Relaxed structures from a DFT study of a free-standing (101) film of 6 cation layers cut from tetragonal (P42/nmc) HfO2; indexed on a 3.6 × 3.6 × 5.2 Å cell, bare, doped with 2 Gd for Hf and 1 O vacancy per 45 Å² cell

They can include metastable forms, forms that only their symmetry keeps from distorting, and reference structures, such as a clean host or a free molecule. Many lattices were held, and may come from another functional. Learned potentials proposed many of the starting structures, and made any amorphous part.

A film (2 Gd, 22 Hf and 47 O atoms), relaxed in r2SCAN+rVV10:
71
Lattice="7.1306 0 0 3.5653 6.2695 0 0 0 30.8" pbc="T T F"
O 7.67 5.952 7.023
O 7.147 0.286 7.118
O 5.147 3.469 7.24
O 8.922 3.443 7.651
Hf 5.237 1.092 7.901
Hf 6.909 4.355 7.982
Hf 3.562 4.602 8.03
Hf 1.468 1.426 8.233
O 5.356 5.679 8.693
O 3.51 1.623 8.82
O 6.828 2.302 8.79
O 9.378 5.869 9.175
O 4.026 3.967 9.922
O 7.154 4.534 10.001
O 1.481 1.422 10.303
Hf 3.345 2.303 10.931
Hf 5.238 5.498 10.852
O 5.315 1.553 10.958
Hf 7.015 2.65 11.036
Hf 8.695 5.713 11.133
O 8.913 3.688 11.609
O 3.268 0.274 11.682
O 3.54 5.874 11.809
O 5.806 3.958 12.098
O 7.606 1.982 12.894
O 3.586 2.54 12.968
O 8.637 5.721 13.278
Hf 8.826 3.524 13.793
Hf 6.915 0.333 13.92
O 5.339 5.855 13.927
Hf 3.485 0.663 14.01
Hf 5.139 3.739 14.089
O 5.363 1.726 14.588
O 3.292 4.561 14.638
O 7.119 3.912 14.749
O 2.255 1.985 15.061
O 4.069 0.02 15.87
O 7.153 0.561 15.942
O 5.089 3.746 16.239
Hf 5.277 1.548 16.792
O 8.91 3.893 16.857
Hf 6.931 4.627 16.851
Hf 1.607 1.788 17.041
Hf 3.491 4.95 16.979
O 5.388 6.026 17.504
O 6.884 2.597 17.598
O 3.563 1.951 17.726
O 5.867 0.011 18.055
O 4.038 4.336 18.852
O 7.181 4.866 18.886
O 1.547 1.795 19.21
Hf 5.304 5.889 19.652
O 5.368 1.907 19.787
Hf 3.41 2.628 19.905
Hf 7.064 3.023 19.892
Hf 8.807 6.052 20.07
O 8.972 3.98 20.493
O 3.348 0.549 20.577
O 0.149 0.15 20.753
O 5.733 4.392 20.952
O 7.145 2.581 21.869
O 3.697 2.736 21.95
O 8.87 5.989 22.134
Hf 7.058 0.708 22.826
Gd 8.938 3.792 22.805
Hf 5.439 3.695 22.857
Gd 3.613 0.701 23.115
O 3.942 5.01 23.411
O 1.62 1.518 23.588
O 6.955 4.747 23.627
O 5.534 1.798 23.777

A film (2 Gd, 22 Hf and 47 O atoms), relaxed in r2SCAN+rVV10:
71
Lattice="7.1306 0 0 3.5653 6.2695 0 0 0 30.4" pbc="T T F"
O 3.574 0.297 6.981
O 7.159 0.297 6.981
O 5.37 3.714 7.169
O 8.935 3.729 7.16
Hf 3.584 4.669 7.799
Hf 7.155 4.669 7.799
Hf 1.806 1.435 7.893
Hf 5.371 1.464 7.901
O 3.581 2.349 8.476
O 7.159 2.348 8.477
O 5.368 5.833 8.708
O 8.933 5.841 8.695
O 3.584 4.472 9.865
O 7.153 4.471 9.864
O 1.805 1.672 10.11
O 5.37 1.689 10.094
Hf 3.584 2.583 10.698
Hf 7.156 2.583 10.698
Hf 8.935 5.674 10.74
Hf 5.37 5.687 10.762
O 3.599 0.289 11.339
O 7.141 0.29 11.337
O 5.369 3.789 11.58
O 8.934 3.794 11.581
O 3.574 2.398 12.778
O 7.165 2.398 12.779
O 5.369 5.929 13.044
O 8.936 5.882 13.073
Hf 3.598 0.52 13.638
Hf 7.142 0.52 13.638
Hf 5.37 3.623 13.646
Hf 8.935 3.663 13.671
O 3.617 4.499 14.261
O 7.122 4.501 14.259
O 1.805 1.749 14.501
O 5.368 1.761 14.491
O 3.666 0.341 15.712
O 7.073 0.341 15.711
O 8.934 3.964 15.926
O 5.371 3.802 16.003
Hf 1.805 1.551 16.514
Hf 5.369 1.597 16.59
Hf 3.61 4.717 16.587
Hf 7.13 4.718 16.587
O 3.513 2.495 17.106
O 7.227 2.493 17.109
O 5.368 5.938 17.298
O 8.937 5.969 17.552
O 3.781 4.551 18.749
O 6.96 4.554 18.746
O 1.807 1.646 18.807
O 5.368 2.127 18.753
Hf 3.53 2.587 19.435
Hf 7.209 2.585 19.43
Hf 5.37 5.899 19.443
Hf 8.935 5.661 19.591
O 3.658 0.51 20.009
O 7.084 0.509 19.999
O 8.931 3.703 20.243
O 3.946 2.798 21.371
O 6.769 2.783 21.358
O 5.37 5.474 21.448
O 8.941 5.767 21.651
Hf 8.954 3.803 22.442
Gd 3.618 0.6 22.457
Gd 7.124 0.609 22.455
Hf 5.375 3.643 22.657
O 1.807 1.846 22.962
O 3.532 4.543 23.31
O 7.222 4.535 23.297
O 5.37 1.757 23.419

A film (2 Gd, 22 Hf and 47 O atoms), relaxed in r2SCAN+rVV10:
71
Lattice="7.1306 0 0 3.5653 6.2695 0 0 0 31.5" pbc="T T F"
O 8.393 4.899 6.99
O 6.667 1.098 7.437
O 5.248 4.157 7.399
O 3.359 0.882 7.794
Hf 3.003 5.257 7.894
Hf 4.956 2.302 8.117
O 2.973 3.241 8.272
Hf 6.896 5.139 8.28
Hf 1.486 1.755 8.363
O 7.161 3.098 8.966
O 4.769 6.114 9.009
O 8.844 5.731 9.342
O 4.884 2.46 10.082
O 1.869 1.879 10.433
O 6.662 5.059 10.514
Hf 6.85 2.943 11.014
O 3.567 4.8 11.147
Hf 5.06 6.199 11.168
Hf 8.8 5.776 11.346
O 6.719 0.971 11.388
Hf 3.431 2.845 11.539
O 3.741 0.77 12.044
O 8.48 3.811 12.043
O 5.4 3.345 12.419
O 1.487 0.128 13.193
O 3.187 2.717 13.614
O 9.135 5.848 13.584
Hf 3.449 0.598 14.102
O 7.297 2.482 14.233
Hf 8.775 3.926 14.317
Hf 5.394 3.463 14.433
O 6.875 4.906 14.499
Hf 7.176 0.513 14.612
O 5.039 1.535 15.149
O 3.869 4.681 15.141
O 2.007 1.012 15.521
O 8.777 4.065 16.315
O 6.9 0.373 16.688
O 5.709 3.553 16.682
Hf 3.594 4.551 17.237
O 3.895 0.171 17.305
Hf 5.386 1.614 17.365
Hf 1.995 1.137 17.525
O 3.479 2.588 17.703
Hf 7.32 4.483 17.734
O 7.579 2.366 18.167
O 5.193 5.499 18.268
O 9.271 4.966 18.647
O 5.433 1.637 19.382
O 2.212 1.245 19.782
O 7.026 4.296 19.779
Hf 7.347 2.2 20.266
O 4.004 4.133 20.371
Hf 5.529 5.542 20.554
Hf 3.924 2.154 20.665
Hf 9.205 5.118 20.696
O 7.225 0.272 20.987
O 4 0.078 21.205
O 8.821 3.165 21.418
O 5.978 2.617 21.69
O 5.512 5.246 22.587
O 3.743 2.278 22.665
O 9.281 5.227 22.796
Gd 3.83 0.093 23.486
Hf 5.519 3.192 23.567
Hf 2.14 3.262 23.571
Gd 3.82 6.265 23.792
O 7.361 3.896 24.138
O 5.649 1.333 24.325
O 1.935 1.359 24.255
O 3.829 4.077 24.51

A film (2 Gd, 22 Hf and 47 O atoms), relaxed in r2SCAN+rVV10:
71
Lattice="7.1306 0 0 3.5653 6.2695 0 0 0 30.5" pbc="T T F"
O 3.526 0.255 7.041
O 7.093 0.259 7.02
O 5.325 3.674 7.215
O 8.87 3.685 7.208
Hf 7.098 4.624 7.841
Hf 1.754 1.4 7.942
Hf 5.318 1.414 7.948
Hf 3.53 4.63 7.853
O 3.528 2.326 8.501
O 7.105 2.294 8.546
O 5.293 5.794 8.749
O 8.895 5.793 8.749
O 3.538 4.426 9.93
O 7.087 4.436 9.899
O 5.297 1.645 10.138
O 1.771 1.628 10.152
Hf 3.531 2.541 10.74
Hf 7.103 2.536 10.745
Hf 5.319 5.638 10.804
Hf 8.881 5.633 10.796
O 7.089 0.278 11.342
O 3.544 0.223 11.422
O 5.343 3.737 11.632
O 8.847 3.748 11.621
O 3.505 2.364 12.801
O 7.122 2.351 12.86
O 8.917 5.835 13.116
O 5.284 5.869 13.087
Hf 3.541 0.47 13.692
Hf 7.097 0.48 13.676
Hf 5.319 3.588 13.698
Hf 8.881 3.594 13.712
O 7.079 4.503 14.242
O 3.554 4.404 14.378
O 5.247 1.715 14.534
O 1.821 1.692 14.57
O 7.062 0.338 15.691
O 3.594 0.28 15.807
O 8.812 3.831 15.986
O 5.39 3.763 16.056
Hf 1.752 1.539 16.601
Hf 5.311 1.553 16.618
Hf 3.537 4.67 16.61
Hf 7.093 4.691 16.635
O 3.503 2.489 17.106
O 7.129 2.348 17.333
O 5.21 5.915 17.401
O 9.055 5.91 17.462
O 7.195 4.673 18.712
O 3.455 4.463 18.813
O 5.112 1.605 18.943
O 1.945 1.69 19.173
Hf 8.886 5.724 19.487
Gd 5.349 5.768 19.633
Gd 7.09 2.586 19.675
Hf 3.58 2.657 19.774
O 5.3 3.719 20.544
O 6.852 0.314 20.636
O 3.83 0.203 20.733
O 8.892 3.961 20.752
O 3.615 2.513 21.933
O 6.97 2.533 22.104
O 5.296 5.747 22.066
Hf 5.301 3.791 22.495
Hf 3.482 0.498 22.689
Hf 7.145 0.531 22.666
Hf 8.855 3.522 22.705
O 3.349 4.699 23.275
O 7.263 4.732 23.296
O 5.309 0.868 23.417
O 1.764 1.557 23.48

A film (2 Gd, 22 Hf and 47 O atoms), relaxed in r2SCAN+rVV10:
71
Lattice="7.1306 0 0 3.5653 6.2695 0 0 0 30.4" pbc="T T F"
O 3.557 0.339 7.002
O 7.128 0.332 7.036
O 5.331 3.755 7.194
O 8.924 3.755 7.195
Hf 3.562 4.697 7.824
Hf 7.127 4.708 7.839
Hf 1.781 1.479 7.932
Hf 5.346 1.482 7.933
O 3.564 2.368 8.54
O 7.128 2.412 8.48
O 5.372 5.863 8.734
O 8.88 5.867 8.732
O 3.558 4.517 9.88
O 7.13 4.502 9.924
O 1.754 1.705 10.126
O 5.372 1.704 10.128
Hf 3.563 2.611 10.73
Hf 7.129 2.616 10.719
Hf 5.345 5.702 10.787
Hf 8.913 5.702 10.786
O 3.562 0.362 11.323
O 7.13 0.294 11.419
O 5.3 3.807 11.605
O 8.955 3.805 11.608
O 7.125 2.452 12.779
O 3.566 2.425 12.856
O 5.389 5.903 13.078
O 8.869 5.906 13.073
Hf 3.564 0.547 13.648
Hf 7.129 0.541 13.657
Hf 5.346 3.645 13.698
Hf 8.912 3.645 13.698
O 3.561 4.581 14.229
O 7.131 4.474 14.382
O 1.696 1.746 14.511
O 5.431 1.745 14.514
O 3.563 0.417 15.672
O 7.133 0.36 15.796
O 5.279 3.818 15.973
O 8.98 3.812 15.978
Hf 1.772 1.558 16.591
Hf 5.355 1.555 16.591
Hf 3.563 4.741 16.577
Hf 7.129 4.735 16.575
O 7.126 2.55 17.162
O 3.566 2.408 17.278
O 5.48 5.916 17.383
O 8.783 5.914 17.378
O 3.567 4.601 18.65
O 1.718 1.781 18.843
O 5.409 1.771 18.841
O 7.133 4.512 18.932
Hf 3.566 2.65 19.399
Hf 7.124 2.594 19.55
Gd 5.344 5.748 19.64
Gd 8.921 5.745 19.641
O 7.131 0.638 20.427
O 3.567 0.803 20.632
O 2.138 3.584 20.648
O 5.014 3.579 20.639
O 7.137 2.746 21.748
O 5.227 5.804 22.082
O 9.039 5.804 22.087
Hf 7.134 0.805 22.393
Hf 3.568 0.462 22.63
Hf 5.382 3.761 22.611
Hf 8.89 3.761 22.615
O 1.934 1.736 23.196
O 5.204 1.738 23.192
O 3.571 4.064 23.372
O 7.133 4.746 23.398

A film (2 Gd, 22 Hf and 47 O atoms), relaxed in r2SCAN+rVV10:
71
Lattice="7.1306 0 0 3.5653 6.2695 0 0 0 30.8" pbc="T T F"
O 4.061 5.97 7.02
O 3.54 0.301 7.114
O 8.671 3.486 7.234
O 5.315 3.461 7.649
Hf 1.63 1.109 7.897
Hf 3.301 4.372 7.977
Hf 7.087 4.618 8.027
Hf 4.992 1.441 8.229
O 8.88 5.696 8.69
O 7.033 1.643 8.814
O 3.221 2.317 8.784
O 5.769 5.884 9.17
O 7.554 3.985 9.919
O 3.543 4.55 9.996
O 5.004 1.436 10.298
Hf 6.869 2.324 10.926
Hf 8.762 5.513 10.851
O 1.709 1.57 10.954
Hf 3.409 2.664 11.029
Hf 5.084 5.728 11.127
O 5.304 3.704 11.599
O 6.793 0.295 11.669
O 7.058 5.889 11.801
O 9.341 3.973 12.099
O 4.005 1.996 12.888
O 7.113 2.571 12.962
O 5.025 5.734 13.274
Hf 5.217 3.539 13.791
Hf 3.312 0.341 13.9
O 8.855 5.868 13.871
Hf 6.989 0.685 13.986
Hf 8.676 3.774 14.093
O 1.766 1.74 14.563
O 6.813 4.574 14.646
O 3.522 3.916 14.776
O 5.779 2.008 15.061
O 0.371 0.042 15.832
O 3.622 0.555 15.923
O 8.636 3.815 16.252
Hf 1.659 1.586 16.705
O 5.326 3.872 16.905
Hf 3.374 4.622 16.905
Hf 7.017 4.999 16.978
Hf 5.165 1.764 17.066
O 3.292 2.55 17.567
O 8.979 5.998 17.609
O 7.133 2.051 17.714
O 5.618 6.267 17.835
O 3.488 4.668 19.045
O 7.298 4.656 18.994
O 5.04 1.667 19.264
Hf 8.907 5.819 19.78
O 1.945 1.768 19.949
Gd 7.074 2.625 19.998
Gd 5.42 5.864 19.993
Hf 3.542 2.862 20.088
O 6.855 0.374 20.949
O 5.303 3.806 20.85
O 3.907 0.134 21.1
O 9.025 4.118 21.064
O 3.674 2.567 22.243
O 7.011 2.619 22.381
O 5.33 5.81 22.403
Hf 5.332 3.852 22.817
Hf 3.529 0.559 23.01
Hf 7.182 0.612 22.97
Hf 8.905 3.598 23.007
O 3.389 4.764 23.594
O 7.314 4.79 23.626
O 5.357 0.961 23.739
O 1.795 1.638 23.78

A film (2 Gd, 22 Hf and 47 O atoms), relaxed in r2SCAN+rVV10:
71
Lattice="7.1306 0 0 3.5653 6.2695 0 0 0 30.6" pbc="T T F"
O 3.579 0.302 7.027
O 7.111 0.303 7.021
O 5.348 3.707 7.209
O 8.908 3.733 7.189
Hf 3.56 4.669 7.84
Hf 7.13 4.667 7.837
Hf 1.78 1.442 7.928
Hf 5.345 1.451 7.94
O 3.545 2.361 8.513
O 7.146 2.354 8.52
O 5.34 5.836 8.719
O 8.916 5.822 8.748
O 3.592 4.476 9.913
O 7.099 4.478 9.906
O 1.784 1.642 10.149
O 5.343 1.689 10.108
Hf 3.557 2.574 10.729
Hf 7.135 2.574 10.731
Hf 5.346 5.678 10.786
Hf 8.912 5.662 10.794
O 3.591 0.299 11.385
O 7.101 0.306 11.377
O 5.352 3.748 11.604
O 8.905 3.773 11.59
O 3.531 2.414 12.823
O 7.16 2.409 12.83
O 5.343 5.877 12.999
O 8.915 5.826 13.132
Hf 5.347 3.611 13.638
Hf 3.552 0.497 13.666
Hf 7.142 0.497 13.67
Hf 8.913 3.611 13.722
O 3.633 4.532 14.319
O 7.062 4.536 14.314
O 1.785 1.614 14.454
O 5.339 1.714 14.475
O 3.594 0.527 15.806
O 7.097 0.535 15.805
O 8.912 3.59 15.903
O 5.35 3.489 16.307
Hf 1.782 1.561 16.543
Hf 5.338 1.487 16.563
Gd 3.546 4.672 16.754
Gd 7.151 4.669 16.757
O 8.914 5.917 17.516
O 5.347 6.04 17.731
O 3.298 2.31 17.753
O 7.413 2.314 17.763
O 5.35 1.611 19.122
O 3.429 4.641 19.142
O 7.267 4.643 19.145
Hf 8.915 5.888 19.558
Hf 5.349 5.645 19.725
Hf 3.653 2.639 19.772
Hf 7.046 2.64 19.773
O 3.328 0.607 20.326
O 7.367 0.605 20.328
O 5.348 3.718 20.439
O 1.784 3.064 20.568
O 8.913 5.677 21.587
O 3.859 2.447 21.962
O 6.841 2.447 21.964
O 5.349 5.66 21.956
Hf 3.663 0.438 22.548
Hf 7.032 0.436 22.548
Hf 8.913 3.456 22.599
Hf 5.349 3.77 22.603
O 1.785 1.527 23.276
O 3.454 4.572 23.3
O 7.243 4.572 23.301
O 5.348 0.945 23.579

A film (2 Gd, 22 Hf and 47 O atoms), relaxed in r2SCAN+rVV10:
71
Lattice="7.1306 0 0 3.5653 6.2695 0 0 0 30.6" pbc="T T F"
O 3.219 0.335 6.976
O 7.099 0.457 7.23
O 8.926 3.86 7.245
O 5.258 3.765 7.287
Hf 3.508 4.746 7.878
Hf 1.806 1.451 8.012
Hf 7.107 4.815 7.952
Hf 5.459 1.684 8.073
O 7.157 2.623 8.584
O 3.571 2.348 8.68
O 8.683 6.017 8.75
O 5.371 5.854 8.892
O 3.38 4.603 9.871
O 7.16 4.616 10.12
O 1.694 1.712 10.219
O 5.461 1.726 10.231
Hf 3.552 2.683 10.804
Hf 7.158 2.72 10.842
Hf 8.903 5.78 10.832
Hf 5.376 5.806 10.928
O 3.556 0.536 11.459
O 7.132 0.266 11.594
O 9.031 3.824 11.641
O 5.185 3.861 11.59
O 7.195 2.627 12.917
O 3.466 2.508 13.022
O 8.677 5.753 13.162
O 5.529 5.872 13.351
Hf 8.89 3.67 13.704
Gd 7.087 0.52 13.887
Hf 3.591 0.674 13.85
Gd 5.364 3.688 13.882
O 5.285 1.617 14.689
O 1.792 1.874 14.896
O 3.302 4.522 14.883
O 7.415 4.302 15.009
O 3.594 0.441 16.125
O 6.981 0.502 16.334
O 5.293 3.573 16.392
Hf 5.238 1.551 16.742
Hf 1.725 1.444 16.865
Hf 3.614 4.714 16.931
Hf 7.014 4.672 16.934
O 3.226 2.686 17.515
O 5.33 5.766 17.53
O 7.447 2.741 17.571
O 8.857 5.334 17.658
O 5.319 1.577 18.811
O 3.738 4.594 19.115
O 1.738 1.416 19.207
O 6.88 4.594 19.174
Hf 3.524 2.533 19.779
Hf 7.085 2.533 19.765
Hf 5.301 5.733 19.789
Hf 8.865 5.66 19.764
O 8.891 3.677 20.371
O 3.695 0.482 20.475
O 6.921 0.451 20.491
O 5.294 3.257 20.707
O 5.323 5.653 21.788
O 3.245 2.406 21.929
O 7.362 2.414 21.906
O 8.847 5.601 21.996
Hf 3.448 0.437 22.636
Hf 7.159 0.43 22.642
Hf 8.862 3.685 22.572
Hf 5.31 3.5 22.717
O 5.315 1.504 23.332
O 3.606 4.532 23.368
O 7.003 4.505 23.398
O 1.73 1.062 23.624

A film (2 Gd, 22 Hf and 47 O atoms), relaxed in r2SCAN+rVV10:
71
Lattice="7.1306 0 0 3.5653 6.2695 0 0 0 30.9" pbc="T T F"
O 6.887 1.327 6.993
O 8.885 3.715 7.088
O 3.437 0.385 7.228
O 5.353 3.688 7.563
Hf 5.118 1.462 7.936
Hf 1.522 1.589 7.911
Hf 7.212 4.664 7.98
Hf 3.473 4.401 8.176
O 9.046 5.728 8.613
O 3.34 2.446 8.735
O 4.659 6.075 8.789
O 7.606 2.894 9.117
O 6.932 5.345 9.9
O 5.365 1.59 9.963
O 3.477 4.407 10.269
O 1.952 1.449 10.782
Hf 8.866 5.647 10.766
Hf 5.137 5.657 10.898
Hf 3.73 2.364 11.009
Hf 7.169 2.424 11.076
O 5.473 3.632 11.541
O 6.939 0.403 11.57
O 8.469 3.942 11.744
O 4.304 0.522 12.071
O 5.416 5.97 12.994
O 3.396 2.525 13.069
O 7.14 2.436 13.175
O 3.099 4.94 13.625
Gd 5.256 3.742 13.836
Hf 8.827 3.56 13.897
Hf 7.218 0.538 13.967
Hf 3.49 0.586 14.005
O 7.242 4.796 14.398
O 5.388 1.268 14.728
O 1.797 1.624 14.783
O 4.057 6.089 15.842
O 9.175 3.915 15.974
O 3.522 0.45 16.155
O 5.073 3.594 16.155
Gd 7.144 4.541 16.796
Hf 1.715 1.256 16.925
Hf 5.151 1.593 16.916
O 7.101 2.206 16.945
Hf 3.541 4.595 17.134
O 3.332 2.429 17.68
O 9.158 6.001 17.861
O 5.33 5.703 17.95
O 7.572 4.139 18.946
O 5.36 2.184 19.077
O 1.512 1.622 19.265
O 3.576 4.466 19.298
Hf 3.386 2.416 19.809
Hf 8.804 5.457 19.881
O 3.545 0.306 19.983
Hf 5.154 5.835 20
Hf 7.015 2.614 20.108
O 6.845 0.422 20.609
O 9 3.59 20.963
O 5.766 4.137 21.016
O 4.076 2.227 21.76
O 1.737 0.244 22.106
O 8.625 5.819 22.131
O 7.152 2.447 22.256
Hf 6.826 0.422 22.693
Hf 5.348 3.508 22.916
Hf 3.468 0.739 23.036
Hf 8.714 3.77 22.96
O 3.589 4.685 23.295
O 6.936 4.673 23.682
O 5.383 1.549 23.825
O 2.356 2.172 23.907
